Relaxed structures from a DFT study of CH3OH adsorbed on Rh(111) precovered with 3.0 CH2CHCH2 per nm²

They can include metastable forms and reference structures, such as a clean host or a free molecule. Learned potentials proposed many of the starting structures, and made any amorphous part.

A slab (C10H19ORh64), relaxed in rev-vdW-DF2 with the first 32 atoms held:
94
Lattice="10.7803 0 0 -5.3901 9.336 0 0 0 25" pbc="T T F"
Rh 0 1.556 6
Rh 2.695 1.556 6
Rh 5.39 1.556 6
Rh 8.085 1.556 6
Rh -1.347 3.89 6
Rh 1.347 3.89 6
Rh 4.043 3.89 6
Rh 6.738 3.89 6
Rh -2.695 6.224 6
Rh 0 6.224 6
Rh 2.695 6.224 6
Rh 5.39 6.224 6
Rh -4.043 8.558 6
Rh -1.348 8.558 6
Rh 1.348 8.558 6
Rh 4.043 8.558 6
Rh 1.347 0.778 8.2
Rh 4.043 0.778 8.2
Rh 6.738 0.778 8.2
Rh 9.433 0.778 8.2
Rh 0 3.112 8.2
Rh 2.695 3.112 8.2
Rh 5.39 3.112 8.2
Rh 8.085 3.112 8.2
Rh -1.347 5.446 8.2
Rh 1.347 5.446 8.2
Rh 4.043 5.446 8.2
Rh 6.738 5.446 8.2
Rh -2.695 7.78 8.2
Rh 0 7.78 8.2
Rh 2.695 7.78 8.2
Rh 5.39 7.78 8.2
Rh 1.338 7.006 10.342
Rh 5.377 0.012 10.386
Rh 8.091 0.011 10.381
Rh 1.351 2.329 10.364
Rh 4.049 2.325 10.364
Rh 6.726 2.339 10.399
Rh 9.421 2.344 10.358
Rh -0.014 4.666 10.389
Rh 2.696 4.664 10.37
Rh 5.408 4.668 10.385
Rh 8.077 4.671 10.384
Rh -4.045 7.011 10.358
Rh -1.358 7.021 10.372
Rh 4.046 7.014 10.367
Rh -2.702 9.326 10.394
Rh 5.383 9.334 10.384
Rh -0.013 1.588 12.5
Rh 2.665 1.573 12.503
Rh 8.076 1.554 12.502
Rh 4.028 3.89 12.518
Rh 0 6.23 12.502
Rh 2.673 6.221 12.501
Rh 5.363 6.219 12.502
Rh -2.707 6.26 12.496
Rh 1.357 8.539 12.498
Rh 5.374 1.549 12.627
Rh -1.36 3.911 12.618
Rh 1.334 3.903 12.572
Rh -4.081 8.572 12.634
Rh 6.725 3.92 12.739
Rh -1.343 8.549 12.728
Rh 4.007 8.564 12.727
C 4.139 0.139 14.739
C 5.219 1.122 14.692
H 2.513 3.424 14.705
C 7.686 3.516 14.741
C -1.702 3.946 14.695
C 4.859 8.08 14.718
C -4.558 8.603 14.696
C 6.579 4.41 14.815
C -1.038 8.071 14.798
C 3.694 8.893 14.814
H 4.743 7.003 14.907
H 0.911 0.31 15.038
H 3.14 0.519 14.981
H 6.192 0.726 15.02
H 7.504 2.461 14.971
O 1.612 3.743 14.954
H -1.533 4.978 15.035
H 6.789 5.468 15.013
H -0.022 7.706 14.992
H 9.208 0.614 15.079
H -0.978 3.24 15.122
H 2.337 5.71 15.143
H 4.975 2.076 15.177
H 5.629 4.059 15.225
H -1.829 7.421 15.182
H -3.821 7.948 15.179
H 2.761 8.441 15.164
C 1.745 4.964 15.706
H 0.731 5.354 15.858
H 2.215 4.761 16.681

A slab (C10H19ORh64), relaxed in rev-vdW-DF2 with the first 32 atoms held:
94
Lattice="10.7803 0 0 -5.3901 9.336 0 0 0 25" pbc="T T F"
Rh 0 1.556 6
Rh 2.695 1.556 6
Rh 5.39 1.556 6
Rh 8.085 1.556 6
Rh -1.347 3.89 6
Rh 1.347 3.89 6
Rh 4.043 3.89 6
Rh 6.738 3.89 6
Rh -2.695 6.224 6
Rh 0 6.224 6
Rh 2.695 6.224 6
Rh 5.39 6.224 6
Rh -4.043 8.558 6
Rh -1.348 8.558 6
Rh 1.348 8.558 6
Rh 4.043 8.558 6
Rh 1.347 0.778 8.2
Rh 4.043 0.778 8.2
Rh 6.738 0.778 8.2
Rh 9.433 0.778 8.2
Rh 0 3.112 8.2
Rh 2.695 3.112 8.2
Rh 5.39 3.112 8.2
Rh 8.085 3.112 8.2
Rh -1.347 5.446 8.2
Rh 1.347 5.446 8.2
Rh 4.043 5.446 8.2
Rh 6.738 5.446 8.2
Rh -2.695 7.78 8.2
Rh 0 7.78 8.2
Rh 2.695 7.78 8.2
Rh 5.39 7.78 8.2
Rh 1.343 2.33 10.348
Rh 5.387 0.002 10.39
Rh 4.048 2.321 10.374
Rh 6.733 2.325 10.362
Rh 9.416 2.343 10.381
Rh -2.694 4.674 10.388
Rh -0.015 4.671 10.369
Rh 2.687 4.681 10.362
Rh 5.396 4.682 10.351
Rh -4.034 7.01 10.4
Rh -1.357 7.002 10.361
Rh 1.334 7.026 10.393
Rh 4.044 7.021 10.365
Rh -2.709 9.322 10.372
Rh 2.693 9.33 10.399
Rh 5.38 9.328 10.388
Rh -0.003 1.585 12.495
Rh 2.683 1.573 12.504
Rh 8.081 1.57 12.501
Rh 1.365 3.891 12.513
Rh 4.034 3.9 12.515
Rh 6.691 3.887 12.504
Rh 0.014 6.218 12.502
Rh 2.697 6.221 12.518
Rh 5.375 6.199 12.51
Rh -1.386 8.553 12.498
Rh 5.362 1.567 12.637
Rh -2.692 6.201 12.637
Rh 4.047 8.562 12.632
Rh -1.341 3.873 12.709
Rh -4.046 8.581 12.722
Rh 1.312 8.553 12.732
C 6.548 0.287 14.747
C 5.481 1.279 14.717
H 2.431 3.202 14.662
C -1.329 4.867 14.709
C -2.468 5.78 14.698
C 5.859 8.2 14.739
C 4.471 8.649 14.699
C -1.432 3.453 14.812
C 0.941 8.219 14.813
C -3.807 9.08 14.803
H -0.334 5.303 14.885
H 9.72 0.352 15.031
H 7.556 0.656 14.966
H 1.404 0.805 15.011
H 7.373 5.324 15.045
H 6.022 7.141 14.969
H -0.081 7.87 15.008
H 4.501 0.924 15.066
H 5.745 2.256 15.144
H 8.378 3.021 15.081
H -0.552 2.901 15.152
H -2.272 6.747 15.18
H 1.718 7.573 15.228
H 3.767 7.955 15.174
H -2.854 8.708 15.185
H 2.804 5.359 15.336
O 1.966 3.44 15.503
C 2.649 4.552 16.08
H 3.634 4.262 16.489
H 2.022 4.931 16.898

A slab (C10H19ORh64), relaxed in rev-vdW-DF2 with the first 32 atoms held:
94
Lattice="10.7803 0 0 -5.3901 9.336 0 0 0 25" pbc="T T F"
Rh 0 1.556 6
Rh 2.695 1.556 6
Rh 5.39 1.556 6
Rh 8.085 1.556 6
Rh -1.347 3.89 6
Rh 1.347 3.89 6
Rh 4.043 3.89 6
Rh 6.738 3.89 6
Rh -2.695 6.224 6
Rh 0 6.224 6
Rh 2.695 6.224 6
Rh 5.39 6.224 6
Rh -4.043 8.558 6
Rh -1.348 8.558 6
Rh 1.348 8.558 6
Rh 4.043 8.558 6
Rh 1.347 0.778 8.2
Rh 4.043 0.778 8.2
Rh 6.738 0.778 8.2
Rh 9.433 0.778 8.2
Rh 0 3.112 8.2
Rh 2.695 3.112 8.2
Rh 5.39 3.112 8.2
Rh 8.085 3.112 8.2
Rh -1.347 5.446 8.2
Rh 1.347 5.446 8.2
Rh 4.043 5.446 8.2
Rh 6.738 5.446 8.2
Rh -2.695 7.78 8.2
Rh 0 7.78 8.2
Rh 2.695 7.78 8.2
Rh 5.39 7.78 8.2
Rh -1.353 7.001 10.346
Rh 0 0.011 10.372
Rh 8.083 0.001 10.39
Rh 1.333 2.346 10.363
Rh 4.046 2.332 10.363
Rh 6.744 2.334 10.366
Rh 9.419 2.337 10.399
Rh -2.686 4.66 10.378
Rh -0.006 4.662 10.383
Rh 2.676 4.673 10.37
Rh 5.394 4.68 10.379
Rh 1.35 7.018 10.377
Rh 4.045 7 10.362
Rh 6.73 7.005 10.385
Rh -2.718 9.333 10.385
Rh 0.002 9.334 10.374
Rh -0.001 1.553 12.505
Rh 2.689 1.572 12.519
Rh 5.348 1.574 12.518
Rh 4.031 3.897 12.519
Rh 6.722 3.891 12.513
Rh -2.685 6.224 12.504
Rh 2.695 6.217 12.508
Rh -0.011 6.257 12.495
Rh -1.362 8.559 12.508
Rh 4.043 8.562 12.498
Rh 8.065 1.544 12.628
Rh 1.351 3.904 12.635
Rh 5.391 6.214 12.638
Rh -1.358 3.91 12.732
Rh 1.333 8.548 12.717
Rh -4.037 8.564 12.722
C 6.722 0.204 14.719
C 7.847 1.132 14.696
H 5.427 3.372 14.726
C -0.45 3.529 14.745
C 0.944 3.961 14.704
C 5.598 6.574 14.708
C 5.858 8.008 14.724
C -1.563 4.412 14.811
C 1.451 8.126 14.813
C -3.634 8.601 14.823
H 5.736 0.65 14.91
H 4.992 8.66 14.905
H 8.793 0.695 15.047
H -0.625 2.472 14.977
H 1.118 4.993 15.042
H -1.365 5.475 14.997
H 1.653 3.252 15.148
H 6.419 5.942 15.073
H 4.632 6.28 15.142
H 2.423 7.692 15.074
H -2.781 7.961 15.075
H 1.841 0.296 15.18
H 7.619 2.093 15.17
H 8.263 4.057 15.209
H 0.588 7.548 15.158
O 5.608 3.316 15.697
H 3.737 2.436 16.081
H 3.774 4.225 16.191
C 4.357 3.304 16.376
H 4.572 3.233 17.45

A slab (C9H15Rh64), relaxed in rev-vdW-DF2 with the first 32 atoms held:
88
Lattice="10.7803 0 0 -5.3901 9.336 0 0 0 25" pbc="T T F"
Rh 0 1.556 6
Rh 2.695 1.556 6
Rh 5.39 1.556 6
Rh 8.085 1.556 6
Rh -1.347 3.89 6
Rh 1.347 3.89 6
Rh 4.043 3.89 6
Rh 6.738 3.89 6
Rh -2.695 6.224 6
Rh 0 6.224 6
Rh 2.695 6.224 6
Rh 5.39 6.224 6
Rh -4.043 8.558 6
Rh -1.348 8.558 6
Rh 1.348 8.558 6
Rh 4.043 8.558 6
Rh 1.347 0.778 8.2
Rh 4.043 0.778 8.2
Rh 6.738 0.778 8.2
Rh 9.433 0.778 8.2
Rh 0 3.112 8.2
Rh 2.695 3.112 8.2
Rh 5.39 3.112 8.2
Rh 8.085 3.112 8.2
Rh -1.347 5.446 8.2
Rh 1.347 5.446 8.2
Rh 4.043 5.446 8.2
Rh 6.738 5.446 8.2
Rh -2.695 7.78 8.2
Rh 0 7.78 8.2
Rh 2.695 7.78 8.2
Rh 5.39 7.78 8.2
Rh 1.342 2.331 10.347
Rh 5.387 0.001 10.389
Rh 4.048 2.322 10.374
Rh 6.733 2.325 10.362
Rh 9.416 2.343 10.38
Rh -2.694 4.673 10.388
Rh -0.016 4.67 10.372
Rh 2.688 4.681 10.361
Rh 5.394 4.681 10.354
Rh -4.035 7.009 10.399
Rh -1.357 7.001 10.361
Rh 1.335 7.025 10.391
Rh 4.044 7.02 10.366
Rh -2.709 9.324 10.375
Rh 2.693 9.329 10.399
Rh 5.381 9.327 10.388
Rh -0.001 1.587 12.495
Rh 2.681 1.577 12.506
Rh 8.082 1.569 12.5
Rh 1.371 3.888 12.514
Rh 4.029 3.901 12.52
Rh 6.691 3.887 12.504
Rh 0.014 6.217 12.502
Rh 2.695 6.219 12.518
Rh 5.375 6.199 12.509
Rh -1.384 8.552 12.498
Rh 5.364 1.564 12.633
Rh -2.691 6.2 12.638
Rh 4.048 8.562 12.631
Rh -1.341 3.873 12.718
Rh -4.044 8.579 12.721
Rh 1.314 8.553 12.73
C 6.554 0.261 14.744
C 5.487 1.254 14.709
C -1.348 4.854 14.717
C -2.477 5.781 14.699
C 5.863 8.199 14.738
C 4.475 8.646 14.697
C -1.476 3.441 14.811
C 0.945 8.193 14.808
C -3.801 9.077 14.797
H -0.354 5.283 14.905
H 9.721 0.349 15.028
H 7.56 0.629 14.971
H 1.411 0.806 14.99
H 7.358 5.335 15.044
H 6.026 7.142 14.972
H -0.077 7.844 14.999
H 4.506 0.896 15.051
H 5.745 2.229 15.144
H 8.325 3.022 15.071
H -0.619 2.858 15.158
H -2.271 6.744 15.182
H 1.723 7.542 15.216
H 3.771 7.951 15.172
H -2.848 8.708 15.183
